Relaxed point defects in GaInSeTe (Pnma)

Each is one defect in a periodic cell, named by the atoms that it adds and removes. Nearby atoms may have rearranged, and its site needn't be the most stable one. Unless it was free, the lattice is the bulk crystal's, which may come from another functional.

One Se vacancy (Ga16In16Se15Te16, charge -2), relaxed in r2SCAN+rVV10:
63
Lattice="0 8.0945 -6.995 0 -8.0945 -6.995 -16.9808 0 0" pbc="T T T"
Te -15.347 -0.902 -13.14
Ga -5.632 1.018 -12.361
In -3.015 1.013 -12.278
In -11.655 1.012 -12.029
Te -6.916 -1.012 -11.223
Ga -14.189 1.018 -11.226
Te -6.919 3.045 -11.224
Se -1.765 -1.012 -11.08
Se -1.768 3.035 -11.074
Se -15.238 -3.204 -9.966
Te -10.067 -3.048 -9.742
Te -9.979 1.011 -9.676
In -14.023 -0.879 -9.23
In -14.025 2.91 -9.23
Ga -2.819 -5.063 -8.87
Ga -2.85 -1.027 -8.878
Ga -2.849 3.042 -8.866
In -5.437 -5.055 -8.767
In -5.461 -1.009 -8.765
In -5.461 3.037 -8.767
In -13.973 -5.101 -8.654
Ga -11.359 -5.043 -8.555
Ga -11.413 -1.005 -8.58
Ga -11.414 3.03 -8.582
Te -1.529 -7.086 -7.727
Te -1.533 -3.034 -7.725
Te -1.562 1.006 -7.749
Te -1.533 5.056 -7.726
Se -6.702 -7.082 -7.578
Se -6.718 -3.039 -7.578
Se -6.71 1.015 -7.562
Se -6.721 5.065 -7.58
Te -15.309 -0.971 -6.534
Te -15.316 2.998 -6.533
Se -10.239 -1.025 -6.368
Se -10.24 3.053 -6.372
Se -10.329 -5.092 -6.334
Se -10.323 7.118 -6.327
Te -15.353 -5.162 -6.148
Ga -5.627 -3.032 -5.378
Ga -5.614 1.018 -5.364
Ga -5.628 5.066 -5.382
In -3.012 -3.029 -5.286
In -3.004 1.012 -5.274
In -3.012 5.052 -5.288
Ga -14.19 -2.98 -5.208
In -11.563 -3.015 -5.191
Ga -14.125 1.015 -5.229
In -11.508 1.014 -5.228
Ga -14.19 5.006 -5.208
In -11.564 5.041 -5.19
Te -6.904 -1.004 -4.219
Te -6.904 3.039 -4.222
Se -1.747 -1.013 -4.091
Se -1.748 3.037 -4.09
Se -15.241 -2.861 -2.973
Se -15.185 1.013 -2.989
Te -10.071 -3.014 -2.744
Te -10.101 1.014 -2.729
Ga -2.821 -1.013 -1.879
In -5.437 -1.014 -1.773
In -13.972 -0.968 -1.66
Ga -11.358 -1.02 -1.553

One Se vacancy (Ga16In16Se15Te16, charge +1, atomic moments summing to 0.6 μB), relaxed in r2SCAN+rVV10:
63
Lattice="0 8.0945 -6.995 0 -8.0945 -6.995 -16.9808 0 0" pbc="T T T"
Te -15.341 -0.896 -13.079
Ga -5.68 1.013 -12.378
In -3.067 1.013 -12.271
In -11.39 1.013 -12.164
Ga -14.001 1.02 -11.726
Te -6.926 -1.02 -11.214
Te -6.923 3.048 -11.215
Se -1.814 -1.012 -11.084
Se -1.817 3.037 -11.08
Se -15.115 -2.995 -9.883
Te -10.105 -3.048 -9.778
Te -9.872 1.009 -9.767
In -13.928 -0.734 -8.954
In -13.928 2.764 -8.952
Ga -2.877 -5.06 -8.877
Ga -2.865 -1.03 -8.875
Ga -2.866 3.043 -8.867
In -5.493 -5.055 -8.77
In -5.476 -1.023 -8.755
In -5.478 3.049 -8.755
Ga -11.26 -0.948 -8.657
Ga -11.259 2.967 -8.657
In -13.968 -5.09 -8.642
Ga -11.344 -5.078 -8.588
Te -1.606 -7.085 -7.724
Te -1.576 -3.052 -7.723
Te -1.596 1.007 -7.739
Te -1.578 5.071 -7.722
Se -6.755 -7.083 -7.588
Se -6.77 -3.035 -7.589
Se -6.733 1.013 -7.582
Se -6.77 5.063 -7.589
Se -10.231 -5.04 -6.403
Te -15.347 -0.972 -6.401
Se -10.285 -0.986 -6.417
Te -15.35 3.002 -6.402
Se -10.285 3.012 -6.419
Se -10.227 7.065 -6.398
Te -15.345 -5.164 -6.087
Ga -5.677 -3.017 -5.396
Ga -5.678 1.016 -5.369
Ga -5.676 5.051 -5.398
In -11.533 -3.024 -5.252
In -3.06 -3.031 -5.288
In -3.055 1.013 -5.273
In -11.534 5.049 -5.254
In -3.059 5.054 -5.286
In -11.548 1.014 -5.192
Ga -14.137 -3.002 -5.148
Ga -14.155 1.017 -5.107
Ga -14.138 5.032 -5.15
Te -6.96 -1.01 -4.225
Te -6.96 3.043 -4.228
Se -1.796 -1.014 -4.095
Se -1.799 3.037 -4.089
Se -15.116 -3.072 -2.887
Se -15.247 1.016 -2.904
Te -10.113 -3.015 -2.775
Te -10.056 1.015 -2.765
Ga -2.873 -1.017 -1.891
In -5.489 -1.014 -1.774
In -13.97 -0.974 -1.648
Ga -11.345 -0.979 -1.586

One Te vacancy (Ga16In16Se16Te15, charge +2), relaxed in r2SCAN+rVV10:
63
Lattice="0 8.0945 -6.995 0 -8.0945 -6.995 -16.9808 0 0" pbc="T T T"
In -11.658 1.012 -12.577
Ga -5.644 1.017 -12.368
In -3.035 1.015 -12.26
Ga -14.25 1.016 -12.147
Te -6.935 -0.983 -11.194
Te -6.936 3.015 -11.196
Se -1.765 -1.01 -11.08
Se -1.767 3.036 -11.073
Se -15.22 -3.067 -9.927
Se -15.212 1.015 -9.919
Te -9.961 -3.02 -9.779
Ga -2.839 -5.063 -8.869
Ga -2.843 -1.013 -8.878
Ga -2.84 3.03 -8.867
In -5.448 -5.063 -8.756
In -5.451 -1.007 -8.754
In -5.449 3.035 -8.755
In -13.913 -5.058 -8.733
In -14.084 -1.032 -8.711
In -14.085 3.063 -8.713
Ga -11.281 -5.089 -8.633
Ga -11.505 -1.416 -8.425
Ga -11.504 3.425 -8.424
Te -1.566 -7.085 -7.718
Te -1.578 -3.035 -7.712
Te -1.567 1.007 -7.715
Te -1.576 5.058 -7.713
Se -6.725 -7.081 -7.576
Se -6.717 -3.039 -7.575
Se -6.739 1.015 -7.588
Se -6.719 5.067 -7.579
Se -10.203 -1.009 -6.463
Se -10.198 3.028 -6.464
Se -10.179 -5.078 -6.401
Se -10.184 7.099 -6.406
Te -15.41 -5.021 -6.296
Te -15.413 7.054 -6.298
Te -15.424 -1.006 -6.237
Te -15.42 3.036 -6.236
Ga -5.658 -3.051 -5.365
Ga -5.654 1.015 -5.387
Ga -5.658 5.086 -5.37
In -3.044 -3.038 -5.258
In -11.511 1.01 -5.255
In -3.04 1.013 -5.265
In -3.044 5.063 -5.26
In -11.483 -3.063 -5.207
In -11.484 5.08 -5.211
Ga -14.109 -3.026 -5.121
Ga -14.117 1.015 -5.111
Ga -14.109 5.063 -5.122
Te -6.916 -1.012 -4.219
Te -6.912 3.045 -4.221
Se -1.771 -1.011 -4.086
Se -1.774 3.037 -4.084
Se -15.224 -2.997 -2.933
Se -15.175 1.014 -2.902
Te -9.96 -3.063 -2.782
Te -9.987 1.008 -2.829
Ga -2.84 -1.013 -1.881
In -5.448 -1.003 -1.763
In -13.914 -1.009 -1.738
Ga -11.283 -0.997 -1.651

One Te vacancy (Ga16In16Se16Te15, charge -2), relaxed in r2SCAN+rVV10:
63
Lattice="0 8.0945 -6.995 0 -8.0945 -6.995 -16.9808 0 0" pbc="T T T"
Ga -5.672 1.017 -12.357
In -3.052 1.013 -12.266
Ga -13.927 1.015 -11.865
Te -6.967 -0.998 -11.196
In -11.318 1.021 -11.197
Te -6.967 3.03 -11.195
Se -1.781 -1.01 -11.079
Se -1.784 3.032 -11.074
Se -15.232 -3.085 -9.905
Te -10.112 -3.207 -9.825
Se -15.315 1.01 -9.808
Ga -11.235 -0.859 -9.147
Ga -11.235 2.894 -9.144
Ga -2.883 -5.068 -8.863
Ga -2.852 -1.018 -8.871
Ga -2.854 3.033 -8.862
In -5.499 -5.065 -8.766
In -5.466 -1.019 -8.768
In -5.466 3.044 -8.766
In -13.935 -5.052 -8.68
In -13.883 -1.038 -8.736
In -13.884 3.059 -8.736
Ga -11.337 -5.115 -8.481
Te -1.58 -7.087 -7.72
Te -1.578 -3.052 -7.719
Te -1.574 1.007 -7.719
Te -1.578 5.071 -7.719
Se -6.763 -7.082 -7.569
Se -6.746 -3.033 -7.575
Se -6.728 1.012 -7.595
Se -6.748 5.058 -7.575
Se -10.293 -0.935 -6.737
Se -10.295 2.96 -6.738
Te -15.432 -1.02 -6.274
Te -15.436 3.049 -6.279
Se -10.338 -5.152 -6.24
Te -15.295 -5.109 -6.175
Te -15.291 7.134 -6.169
Se -10.344 7.18 -6.248
Ga -5.671 -3.041 -5.368
In -11.473 -2.925 -5.37
In -11.507 1.011 -5.402
Ga -5.647 1.016 -5.384
In -11.474 4.955 -5.372
Ga -5.672 5.072 -5.369
In -3.053 -3.047 -5.272
In -3.042 1.012 -5.278
In -3.053 5.068 -5.272
Ga -14.131 1.018 -5.164
Ga -14.096 -2.982 -5.101
Ga -14.097 5.005 -5.097
Te -6.942 -0.999 -4.24
Te -6.942 3.029 -4.241
Se -1.8 -1.017 -4.078
Se -1.801 3.039 -4.075
Se -15.228 -2.983 -2.911
Se -15.163 1.015 -2.921
Te -10.098 -2.862 -2.837
Te -10.139 1.009 -2.815
Ga -2.883 -1.01 -1.875
In -5.5 -1.005 -1.771
In -13.936 -1.014 -1.684
Ga -11.337 -0.966 -1.498

One Te vacancy (Ga16In16Se16Te15, charge -1, atomic moments summing to 0.6 μB), relaxed in r2SCAN+rVV10:
63
Lattice="0 8.0945 -6.995 0 -8.0945 -6.995 -16.9808 0 0" pbc="T T T"
Ga -5.668 1.015 -12.359
In -3.048 1.013 -12.269
Ga -13.987 1.018 -11.938
In -11.371 1.013 -11.326
Te -6.968 -0.996 -11.199
Te -6.966 3.024 -11.2
Se -1.782 -1.013 -11.086
Se -1.786 3.036 -11.077
Se -15.168 -3.078 -9.918
Se -15.387 1.014 -9.88
Te -10.102 -3.125 -9.79
Ga -11.31 -0.841 -9.03
Ga -11.31 2.863 -9.024
Ga -2.876 -5.065 -8.869
Ga -2.856 -1.024 -8.88
Ga -2.855 3.036 -8.865
In -5.494 -5.063 -8.772
In -13.966 -0.966 -8.777
In -5.471 -1.019 -8.771
In -13.967 2.994 -8.776
In -5.47 3.043 -8.769
In -13.912 -5.071 -8.684
Ga -11.314 -5.113 -8.478
Te -1.579 -7.087 -7.728
Te -1.578 -3.049 -7.718
Te -1.589 1.003 -7.716
Te -1.579 5.069 -7.717
Se -6.75 -7.082 -7.573
Se -6.748 -3.037 -7.58
Se -6.736 1.013 -7.599
Se -6.749 5.062 -7.583
Se -10.288 -0.923 -6.705
Se -10.287 2.952 -6.702
Te -15.386 -1.003 -6.281
Te -15.387 3.032 -6.28
Se -10.32 -5.157 -6.224
Te -15.313 -5.088 -6.211
Te -15.31 7.118 -6.206
Se -10.322 7.184 -6.229
Ga -5.677 -3.045 -5.373
Ga -5.666 1.013 -5.386
Ga -5.678 5.076 -5.376
In -3.057 -3.042 -5.272
In -11.454 -2.937 -5.339
In -11.473 1.014 -5.326
In -3.055 1.013 -5.272
In -11.454 4.966 -5.338
In -3.058 5.064 -5.272
Ga -14.073 -2.997 -5.132
Ga -14.091 1.014 -5.124
Ga -14.073 5.024 -5.131
Te -6.952 -1.009 -4.239
Te -6.949 3.037 -4.242
Se -1.796 -1.013 -4.086
Se -1.797 3.038 -4.082
Se -15.168 -2.988 -2.924
Se -15.169 1.015 -2.916
Te -10.099 -2.949 -2.797
Te -10.073 1.01 -2.779
Ga -2.876 -1.012 -1.882
In -5.494 -1.007 -1.778
In -13.913 -0.994 -1.689
Ga -11.314 -0.963 -1.49

One Ga vacancy (Ga15In16Se16Te16, charge -3), relaxed in r2SCAN+rVV10:
63
Lattice="0 8.0945 -6.995 0 -8.0945 -6.995 -16.9808 0 0" pbc="T T T"
Ga -5.621 1.017 -12.368
In -2.996 1.013 -12.275
In -12.631 1.014 -12.195
Te -6.922 -1.008 -11.235
Te -6.921 3.04 -11.236
Se -1.734 -1.012 -11.09
Se -1.736 3.036 -11.086
Se -15.185 -2.992 -9.906
Se -15.118 1.018 -9.923
Te -10.138 1.014 -9.85
Te -10.078 -3.01 -9.78
Ga -2.82 -5.061 -8.869
Ga -2.821 -1.018 -8.88
Ga -2.821 3.035 -8.873
In -5.438 -5.054 -8.768
In -5.447 -1 -8.784
In -5.447 3.026 -8.783
In -13.945 -5.005 -8.675
In -13.938 -0.937 -8.721
In -13.939 2.973 -8.721
Ga -11.314 -0.957 -8.603
Ga -11.315 2.988 -8.608
Ga -11.327 -5.017 -8.549
Te -1.526 -7.084 -7.732
Te -1.515 -3.039 -7.733
Te -1.506 1.008 -7.749
Te -1.517 5.059 -7.732
Se -6.699 -7.081 -7.586
Se -6.705 -3.03 -7.587
Se -6.728 1.013 -7.588
Se -6.707 5.057 -7.59
Se -10.332 -5.123 -6.371
Se -10.25 -1.011 -6.378
Se -10.255 3.044 -6.382
Se -10.325 7.155 -6.368
Te -15.34 -5.131 -6.261
Te -15.343 7.167 -6.262
Te -15.383 -1.023 -6.239
Te -15.386 3.058 -6.241
Ga -5.616 -3.038 -5.385
Ga -5.607 1.013 -5.398
Ga -5.617 5.073 -5.389
In -11.527 -3.091 -5.263
In -2.994 -3.044 -5.294
In -2.989 1.012 -5.312
In -11.528 5.127 -5.264
In -2.995 5.068 -5.293
In -11.524 1.015 -5.223
Ga -14.147 -3.105 -5.144
Ga -14.138 1.019 -5.11
Ga -14.148 5.143 -5.146
Te -6.89 -1.005 -4.229
Te -6.886 3.036 -4.233
Se -1.754 -1.013 -4.091
Se -1.755 3.037 -4.09
Se -15.185 -3.066 -2.91
Se -15.155 1.018 -2.893
Te -10.078 -3.049 -2.784
Te -10.102 1.016 -2.757
Ga -2.821 -1.014 -1.877
In -5.438 -1.014 -1.773
In -13.944 -1.053 -1.68
Ga -11.323 -1.042 -1.55

One Ga vacancy (Ga15In16Se16Te16, charge -2, atomic moments summing to 0.7 μB), relaxed in r2SCAN+rVV10:
63
Lattice="0 8.0945 -6.995 0 -8.0945 -6.995 -16.9808 0 0" pbc="T T T"
Te -15.128 -0.891 -13.219
Ga -5.61 1.02 -12.375
In -2.987 1.013 -12.277
In -12.711 1.018 -12.173
Te -6.919 -0.997 -11.242
Te -6.921 3.034 -11.24
Se -1.721 -1.013 -11.095
Se -1.722 3.038 -11.095
Se -14.889 1.017 -9.981
Se -15.251 -2.997 -9.912
Te -10.339 1.012 -9.938
Te -10.025 -3.023 -9.752
Ga -2.815 -5.07 -8.87
Ga -2.815 -1.025 -8.894
Ga -2.817 3.047 -8.891
In -5.432 -5.062 -8.773
In -13.946 -4.998 -8.759
In -5.438 -1.012 -8.796
In -5.439 3.039 -8.794
In -13.932 -1.017 -8.679
In -13.935 3.05 -8.678
Ga -11.342 -5.018 -8.588
Ga -11.321 -1.012 -8.578
Ga -11.325 3.037 -8.581
Te -1.528 1.011 -7.763
Te -1.508 -7.083 -7.725
Te -1.522 -3.046 -7.729
Te -1.523 5.069 -7.729
Se -6.701 -7.081 -7.586
Se -6.695 -3.035 -7.59
Se -6.705 1.013 -7.608
Se -6.696 5.064 -7.592
Se -10.206 -0.996 -6.386
Se -10.21 3.028 -6.389
Se -10.567 -5.194 -6.31
Se -10.568 7.225 -6.309
Te -15.129 -5.166 -6.222
Te -15.427 -1.003 -6.249
Te -15.429 3.042 -6.248
Ga -5.614 -3.04 -5.384
Ga -5.604 1.014 -5.408
Ga -5.615 5.076 -5.387
In -2.997 -3.043 -5.287
In -2.988 1.013 -5.306
In -2.997 5.069 -5.287
In -11.522 -3.009 -5.215
In -11.508 1.016 -5.213
In -11.522 5.041 -5.214
Ga -14.136 -3.019 -5.113
Ga -14.137 1.02 -5.115
Ga -14.136 5.058 -5.114
Te -6.885 -1.002 -4.238
Te -6.879 3.034 -4.24
Se -1.75 -1.011 -4.091
Se -1.751 3.037 -4.091
Se -15.253 -3.064 -2.917
Se -15.191 1.018 -2.912
Te -10.027 -3.046 -2.758
Te -10.085 1.01 -2.737
Ga -2.816 -1.003 -1.878
In -13.948 -1.062 -1.766
In -5.433 -1.004 -1.78
Ga -11.344 -1.055 -1.593

One In vacancy (Ga16In15Se16Te16, charge -1), relaxed in r2SCAN+rVV10:
63
Lattice="0 8.0945 -6.995 0 -8.0945 -6.995 -16.9808 0 0" pbc="T T T"
Se -10.649 -0.802 -13.277
Ga -5.658 1.017 -12.361
In -3.041 1.013 -12.258
Ga -14.377 1.017 -12.112
Te -6.96 -1.001 -11.228
Te -6.964 3.029 -11.224
Se -1.758 -1.009 -11.08
Se -1.763 3.031 -11.071
Te -10.311 1.01 -9.995
Se -15.269 -3.032 -9.91
Te -10.017 -3.034 -9.759
Se -15.049 1.014 -9.844
In -13.864 -5.06 -8.868
Ga -2.849 -5.069 -8.86
Ga -2.857 -1.02 -8.885
Ga -2.857 3.032 -8.87
In -5.461 -5.066 -8.766
In -5.476 -1.013 -8.786
In -5.476 3.039 -8.783
In -13.846 -1.13 -8.686
In -13.841 3.155 -8.685
Ga -11.269 -5.031 -8.551
Ga -11.237 -0.965 -8.633
Ga -11.23 2.988 -8.634
Te -1.557 -7.086 -7.707
Te -1.575 -3.041 -7.712
Te -1.576 1.004 -7.732
Te -1.575 5.06 -7.71
Se -6.726 -7.082 -7.577
Se -6.713 -3.04 -7.575
Se -6.719 1.013 -7.581
Se -6.716 5.066 -7.578
Se -10.222 -0.998 -6.399
Se -10.224 3.026 -6.399
Se -10.645 -5.258 -6.284
Te -15.268 -4.993 -6.32
Te -15.425 -1.006 -6.295
Te -15.428 3.036 -6.295
Te -15.269 7.025 -6.318
Ga -5.652 -3.052 -5.361
Ga -5.638 1.015 -5.377
Ga -5.653 5.079 -5.367
In -3.038 -3.041 -5.259
In -3.027 1.013 -5.265
In -3.039 5.062 -5.259
In -11.453 -3.056 -5.243
In -11.502 1.013 -5.219
In -11.454 5.088 -5.243
Ga -14.065 -2.933 -5.052
Ga -14.133 1.015 -5.149
Ga -14.065 4.966 -5.055
Te -6.912 -1.008 -4.224
Te -6.913 3.038 -4.226
Se -1.766 -1.013 -4.078
Se -1.769 3.036 -4.073
Se -15.243 1.016 -2.951
Se -15.267 -3.037 -2.911
Te -10.019 -3.027 -2.763
Te -10.063 1.015 -2.764
In -13.866 -1.005 -1.874
Ga -2.846 -1.008 -1.873
In -5.459 -1.003 -1.771
Ga -11.271 -1.029 -1.556

One In vacancy (Ga16In15Se16Te16, charge -2, atomic moments summing to 0.7 μB), loosely relaxed in r2SCAN+rVV10:
63
Lattice="0 8.0945 -6.995 0 -8.0945 -6.995 -16.9808 0 0" pbc="T T T"
Se -10.707 -0.806 -13.258
Te -15.11 -0.87 -13.197
Ga -5.661 1.016 -12.375
In -3.036 1.012 -12.275
Ga -12.958 1.013 -12.147
Te -6.976 -1.002 -11.244
Te -6.976 3.031 -11.243
Se -1.762 -1.012 -11.094
Se -1.765 3.035 -11.091
Se -14.84 1.014 -10.023
Te -10.44 1.011 -9.987
Se -15.295 -3.002 -9.913
Te -10.051 -3.041 -9.734
Ga -2.848 -5.072 -8.866
Ga -2.858 -1.028 -8.895
Ga -2.861 3.049 -8.89
In -5.466 -5.068 -8.779
In -13.978 -5.007 -8.772
In -5.483 -1.015 -8.806
In -5.485 3.041 -8.804
In -13.937 -1.042 -8.687
In -13.942 3.07 -8.686
Ga -11.378 -5.028 -8.559
Ga -11.33 -1.01 -8.581
Ga -11.335 3.033 -8.584
Te -1.575 1.011 -7.765
Te -1.539 -7.082 -7.717
Te -1.564 -3.045 -7.722
Te -1.566 5.068 -7.724
Se -6.739 -7.083 -7.59
Se -6.728 -3.04 -7.593
Se -6.745 1.012 -7.617
Se -6.729 5.068 -7.595
Se -10.235 -1.001 -6.378
Se -10.24 3.029 -6.383
Se -10.71 -5.261 -6.26
Te -15.457 -1.005 -6.269
Te -15.459 3.036 -6.266
Te -15.11 -5.196 -6.201
Ga -5.66 -3.044 -5.381
Ga -5.649 1.014 -5.417
Ga -5.658 5.075 -5.385
In -3.042 -3.043 -5.279
In -3.031 1.012 -5.301
In -3.04 5.065 -5.279
In -11.544 -3.02 -5.199
In -11.529 1.014 -5.197
In -11.543 5.049 -5.199
Ga -14.158 -3.011 -5.108
Ga -14.162 1.015 -5.126
Ga -14.158 5.043 -5.106
Te -6.925 -1 -4.241
Te -6.921 3.031 -4.241
Se -1.784 -1.011 -4.093
Se -1.785 3.034 -4.089
Se -15.296 -3.064 -2.92
Se -15.233 1.015 -2.926
Te -10.053 -3.029 -2.738
Te -10.112 1.011 -2.723
Ga -2.846 -0.998 -1.877
In -13.98 -1.059 -1.778
In -5.465 -1.001 -1.787
Ga -11.38 -1.042 -1.566

One interstitial Se atom (Ga16In16Se17Te16, charge -2), relaxed in r2SCAN+rVV10:
65
Lattice="0 8.0945 -6.995 0 -8.0945 -6.995 -16.9808 0 0" pbc="T T T"
Ga -6.317 1.044 -12.633
In -11.483 1.068 -12.22
Ga -14.085 1.06 -12.094
Te -7.012 -1.084 -11.212
Te -7.058 3.14 -11.191
Se -1.589 -1.019 -10.951
Se -1.548 3.063 -10.941
In -3.47 1.036 -10.819
Se -15.196 -2.989 -9.914
Se -15.175 1.061 -9.898
Te -10.056 -3.009 -9.778
Te -10.043 1.057 -9.761
Ga -2.688 -5.195 -8.974
In -5.287 -0.962 -8.88
In -5.253 2.929 -8.921
Ga -2.673 -1.161 -8.776
Ga -2.642 3.227 -8.766
In -5.339 -5.223 -8.733
In -13.963 -5.022 -8.726
In -13.933 -0.975 -8.712
In -13.931 3.094 -8.715
Ga -11.357 -5.022 -8.643
Ga -11.319 -0.98 -8.62
Ga -11.318 3.102 -8.628
Se -6.553 -3.091 -7.655
Te -1.53 1.018 -7.667
Se -6.543 5.086 -7.681
Te -1.489 -3.201 -7.645
Se -6.593 1.008 -7.639
Te -1.45 5.258 -7.635
Se -10.249 -5.009 -6.444
Se -10.211 -0.964 -6.431
Se -10.219 3.098 -6.438
Se -10.248 7.142 -6.436
Se -4.084 -6.976 -6.335
Te -15.419 -0.987 -6.289
Te -15.417 3.102 -6.293
Te -15.377 7.147 -6.251
Te -15.371 -5.022 -6.245
Ga -5.582 -3.092 -5.419
Ga -5.58 1.023 -5.407
Ga -5.582 5.109 -5.45
In -2.979 1.019 -5.258
In -11.538 1.066 -5.323
In -2.978 -3.25 -5.219
In -11.491 -2.973 -5.24
Ga -14.132 1.059 -5.184
In -11.499 5.108 -5.245
In -2.977 5.255 -5.234
Ga -14.106 -2.978 -5.118
Ga -14.115 5.103 -5.126
Te -6.806 -1.025 -4.274
Te -6.823 3.067 -4.285
Se -1.746 -1.083 -4.201
Se -1.717 3.117 -4.217
Se -15.191 1.064 -2.974
Se -15.193 -2.982 -2.916
Te -10.123 1.064 -2.87
Te -10.06 -2.948 -2.771
Ga -2.685 -0.858 -1.95
In -13.965 -0.945 -1.732
In -5.336 -0.859 -1.728
Ga -11.361 -0.933 -1.638
Se -7.174 1.003 -0.934
Te -1.225 1.028 -0.937

One interstitial Se atom (Ga16In16Se17Te16, charge -1, atomic moments summing to 0.6 μB), relaxed in r2SCAN+rVV10:
65
Lattice="0 8.0945 -6.995 0 -8.0945 -6.995 -16.9808 0 0" pbc="T T T"
Ga -6.387 1.041 -12.585
In -11.51 1.056 -12.23
Ga -14.115 1.061 -12.123
Te -7.042 -1.091 -11.188
Te -7.065 3.156 -11.175
In -3.091 1.035 -11.016
Se -1.478 -1.086 -10.935
Se -1.463 3.144 -10.93
Se -15.189 -2.999 -9.926
Se -15.178 1.057 -9.914
Te -10.058 -3.019 -9.775
Te -10.06 1.049 -9.776
Ga -2.71 -5.221 -8.915
In -5.302 -0.972 -8.885
In -5.291 3.008 -8.897
In -5.366 -5.22 -8.753
Ga -2.667 -1.099 -8.786
Ga -2.654 3.145 -8.78
In -13.96 -5.032 -8.74
In -13.933 -0.979 -8.728
In -13.936 3.092 -8.725
Ga -11.358 -5.027 -8.644
Ga -11.323 -0.989 -8.63
Ga -11.325 3.091 -8.637
Te -1.225 -7.068 -7.859
Se -6.522 -3.065 -7.653
Se -6.582 1.025 -7.673
Se -6.519 5.106 -7.663
Te -1.554 -3.169 -7.644
Te -1.486 1.02 -7.647
Te -1.547 5.22 -7.641
Se -10.258 -5.022 -6.443
Se -10.22 -0.974 -6.441
Se -10.225 3.083 -6.449
Se -10.26 7.132 -6.44
Se -4.161 -7.014 -6.293
Te -15.384 -5.014 -6.275
Te -15.411 -0.994 -6.298
Te -15.417 3.099 -6.297
Te -15.379 7.126 -6.272
Ga -5.585 -3.079 -5.397
Ga -5.574 1.03 -5.437
Ga -5.583 5.126 -5.409
In -11.541 1.055 -5.323
In -2.982 -3.179 -5.189
In -11.492 -2.984 -5.243
In -2.979 1.027 -5.243
Ga -14.134 1.054 -5.192
In -11.495 5.092 -5.247
In -2.98 5.22 -5.191
Ga -14.104 -2.991 -5.135
Ga -14.106 5.095 -5.136
Te -6.821 -1.002 -4.29
Te -6.826 3.059 -4.293
Se -1.737 -1.047 -4.155
Se -1.724 3.098 -4.162
Se -15.195 1.061 -2.985
Se -15.189 -2.984 -2.931
Te -10.13 1.055 -2.868
Te -10.061 -2.958 -2.772
Ga -2.712 -0.823 -1.91
In -5.367 -0.826 -1.754
In -13.965 -0.945 -1.748
Ga -11.364 -0.947 -1.646
Se -7.192 1.023 -0.897

One interstitial Te atom (Ga16In16Se16Te17, charge -2), loosely relaxed in r2SCAN+rVV10:
65
Lattice="0 8.0945 -6.995 0 -8.0945 -6.995 -16.9808 0 0" pbc="T T T"
Ga -5.68 1.113 -12.441
In -3.066 1.116 -12.352
Ga -14.87 1.191 -12.136
Te -6.935 -0.933 -11.309
In -11.935 -0.479 -11.348
Te -6.97 3.118 -11.273
Se -1.816 -0.901 -11.146
Se -1.815 3.132 -11.142
Se -15.092 -3.053 -9.887
Te -10.037 -3.055 -9.839
Se -15.457 0.988 -9.781
Te -9.864 0.871 -9.715
Ga -2.926 -0.864 -8.95
Ga -2.878 -4.951 -8.948
In -13.754 -0.976 -8.892
Ga -2.909 3.127 -8.939
In -5.495 -4.957 -8.827
In -5.519 -0.889 -8.842
In -13.911 2.927 -8.777
In -5.514 3.117 -8.834
Ga -11.274 2.815 -8.678
In -13.82 -5.03 -8.518
Ga -11.173 -4.992 -8.451
Ga -11.118 -1.038 -8.347
Te -1.587 -6.98 -7.8
Te -1.646 -2.882 -7.823
Te -1.621 1.124 -7.767
Te -1.586 5.124 -7.803
Se -6.751 -6.991 -7.65
Se -6.741 -2.922 -7.648
Se -6.759 1.109 -7.606
Se -6.743 5.149 -7.642
Se -9.762 -4.735 -6.54
Se -10.125 2.803 -6.48
Te -15.812 -4.741 -6.389
Se -10.108 6.851 -6.368
Te -15.388 -0.896 -6.34
Te -15.372 3.063 -6.275
Te -15.565 6.983 -6.283
Se -10.063 -1.035 -6.158
Te -12.484 -6.215 -5.584
Ga -5.682 -2.951 -5.433
Ga -5.663 1.099 -5.41
In -11.417 4.773 -5.356
Ga -5.655 5.133 -5.445
In -11.478 -3.172 -5.308
In -3.064 -2.931 -5.345
In -3.052 1.107 -5.313
In -3.039 5.147 -5.347
Ga -14.134 -2.954 -5.219
In -11.481 0.939 -5.161
Ga -14.096 1.046 -5.106
Ga -14.029 5.102 -5.092
Te -6.954 3.125 -4.277
Te -6.935 -0.928 -4.247
Se -1.779 -0.926 -4.142
Se -1.772 3.135 -4.145
Se -15.074 -3.045 -2.926
Te -10.176 -3.116 -2.76
Se -15.07 1.056 -2.839
Te -10.108 0.975 -2.664
Ga -2.858 -0.928 -1.938
In -5.468 -0.919 -1.821
In -13.905 -1.009 -1.623
Ga -11.304 -1.082 -1.447
